Relaxed crystal structures

SmNiGe3 (Cmmm), relaxed in r2SCAN:
{"group": "Cmmm", "cell": {"a": 4.104, "b": 21.598, "c": 4.127}, "sites": [["Sm", "4i", 0, 0.1683, 0], ["Ni", "4j", 0, 0.3909, 0.5], ["Ge", "4i", 0, 0.4431, 0], ["Ge", "4j", 0, 0.057, 0.5], ["Ge", "4j", 0, 0.2839, 0.5]]}

Y2ZnGe3 (P6/mmm), relaxed in r2SCAN:
{"group": "P6/mmm", "cell": {"a": 8.355, "c": 4.061}, "sites": [["Y", "1a", 0, 0, 0], ["Y", "3f", 0.5, 0, 0], ["Zn", "2d", "1/3", "2/3", 0.5], ["Ge", "6m", 0.1694, 0.3388, 0.5]]}

MgRhGe (P4/nmm), relaxed in r2SCAN:
{"group": "P4/nmm", "origin": 2, "cell": {"a": 4.057, "c": 6.173}, "sites": [["Mg", "2c", 0.25, 0.25, 0.6856], ["Rh", "2a", 0.75, 0.25, 0], ["Ge", "2c", 0.25, 0.25, 0.2392]]}

LiNiGe (P4/nmm), relaxed in PBEsol:
{"group": "P4/nmm", "origin": 2, "cell": {"a": 3.887, "c": 5.863}, "sites": [["Li", "2c", 0.25, 0.25, 0.6796], ["Ni", "2a", 0.75, 0.25, 0], ["Ge", "2c", 0.25, 0.25, 0.2185]]}

LiMgCoNiGe2 (Pmm2), relaxed in r2SCAN:
{"group": "Pmm2", "cell": {"a": 3.914, "b": 3.915, "c": 5.985}, "sites": [["Mg", "1a", 0, 0, 0.68], ["Li", "1d", 0.5, 0.5, 0.3162], ["Co", "1b", 0, 0.5, 0.0034], ["Ni", "1c", 0.5, 0, 0.0026], ["Ge", "1a", 0, 0, 0.2236], ["Ge", "1d", 0.5, 0.5, 0.7825]]}

LiMgCoNiGe2 (P4mm), relaxed in r2SCAN:
{"group": "P4mm", "cell": {"a": 3.868, "c": 12.066}, "sites": [["Co", "2c", 0.5, 0, 0.001], ["Ni", "2c", 0.5, 0, 0.5017], ["Ge", "1a", 0, 0, 0.1102], ["Ge", "1a", 0, 0, 0.6133], ["Ge", "1b", 0.5, 0.5, 0.3898], ["Ge", "1b", 0.5, 0.5, 0.8926], ["Mg", "1a", 0, 0, 0.3389], ["Mg", "1a", 0, 0, 0.8386], ["Li", "1b", 0.5, 0.5, 0.1604], ["Li", "1b", 0.5, 0.5, 0.659]]}

LaNiGe3 (I4mm), relaxed in PBEsol:
{"group": "I4mm", "cell": {"a": 4.37, "c": 9.591}, "sites": [["La", "2a", 0, 0, 0], ["Ni", "2a", 0, 0, 0.6606], ["Ge", "2a", 0, 0, 0.4185], ["Ge", "4b", 0, 0.5, 0.7567]]}

AcNiGe3 (I4mm), relaxed in PBEsol:
{"group": "I4mm", "cell": {"a": 4.445, "c": 9.713}, "sites": [["Ac", "2a", 0, 0, 0], ["Ni", "2a", 0, 0, 0.6569], ["Ge", "2a", 0, 0, 0.412], ["Ge", "4b", 0, 0.5, 0.7537]]}

AcPdGe3 (I4mm), relaxed in PBEsol:
{"group": "I4mm", "cell": {"a": 4.56, "c": 9.894}, "sites": [["Ac", "2a", 0, 0, 0], ["Pd", "2a", 0, 0, 0.6487], ["Ge", "2a", 0, 0, 0.3976], ["Ge", "4b", 0, 0.5, 0.7554]]}
